Relaxed structures: Au(111) on TiO2(101) (anatase structure)

The metal film is strained to fit the substrate, and the learned potential PET-MAD placed it. DFT then relaxed the substrate's upper half and the film's two nearest planes, with the rest of the film rigid.

The substrate's slab alone (36 O and 18 Ti atoms), relaxed in r2SCAN+rVV10:
54
Lattice="-6.7661 -3.5429 0 2.8503 -7.0857 0 0 0 30.0859" pbc="T T F"
O -3.912 -8.618 5.5
O -2.607 -5.075 5.5
O -1.302 -1.533 5.5
O -5.259 -6.11 6.119
O 0.202 -6.11 6.119
O -3.954 -2.567 6.119
Ti 0.039 -8.061 6.312
Ti -4.117 -4.518 6.312
Ti 1.344 -4.518 6.312
O -1.802 -7.383 6.902
O -5.957 -3.841 6.902
O -0.496 -3.841 6.902
Ti -2.801 -9.027 6.95
Ti -1.495 -5.484 6.95
Ti -0.19 -1.941 6.95
O -4.579 -8.372 7.853
O -3.273 -4.829 7.853
O -1.968 -1.286 7.853
O -2.471 -9.149 8.957
O -1.166 -5.606 8.957
O 0.139 -2.063 8.957
Ti -4.156 -8.528 9.723
Ti -2.85 -4.986 9.723
Ti -1.545 -1.443 9.723
O -3.851 -6.629 9.87
O 1.609 -6.629 9.87
O -2.546 -3.086 9.87
O -0.451 -7.881 10.398
O -4.607 -4.338 10.398
O 0.854 -4.338 10.398
Ti -5.644 -5.968 10.512
Ti -0.183 -5.968 10.512
Ti -4.338 -2.426 10.512
O -3.13 -8.906 11.332
O -1.825 -5.363 11.332
O -0.52 -1.82 11.332
O -5.18 -6.139 12.423
O 0.281 -6.139 12.423
O -3.875 -2.596 12.423
Ti -2.764 -9.041 13.365
O -2.468 -7.138 13.384
Ti -1.458 -5.498 13.365
O -6.623 -3.595 13.384
O -1.162 -3.595 13.384
Ti -0.153 -1.955 13.365
Ti -4.309 -6.46 13.938
Ti 1.152 -6.46 13.938
Ti -3.003 -2.917 13.938
O -4.479 -8.409 14.149
O -3.174 -4.866 14.149
O -1.869 -1.323 14.149
O -5.813 -5.906 14.79
O -0.352 -5.906 14.79
O -4.507 -2.363 14.79

The strained film alone (32 Au atoms), relaxed in r2SCAN+rVV10:
32
Lattice="-6.7661 -3.5429 0 2.8503 -7.0857 0 0 0 30.0859" pbc="T T F"
Au -4.014 -8.091 17.099
Au -1.12 -7.648 17.099
Au 1.773 -7.205 17.099
Au -3.035 -5.434 17.099
Au -0.142 -4.991 17.099
Au -4.95 -3.22 17.099
Au -2.056 -2.777 17.099
Au 0.837 -2.334 17.099
Au -2.443 -8.672 19.509
Au 0.45 -8.229 19.509
Au -4.358 -6.457 19.509
Au -1.464 -6.015 19.509
Au 1.429 -5.572 19.509
Au -6.273 -4.243 19.509
Au -3.379 -3.8 19.509
Au -0.485 -3.357 19.509
Au -3.763 -9.695 21.851
Au -2.784 -7.038 21.851
Au 0.109 -6.595 21.851
Au -4.699 -4.823 21.851
Au -1.806 -4.381 21.851
Au 1.088 -3.938 21.851
Au -3.72 -2.166 21.851
Au -0.827 -1.723 21.851
Au -4.075 -8.071 24.218
Au -1.182 -7.628 24.218
Au 1.712 -7.185 24.218
Au -3.096 -5.414 24.218
Au -0.203 -4.971 24.218
Au -5.011 -3.2 24.218
Au -2.117 -2.757 24.218
Au 0.776 -2.314 24.218
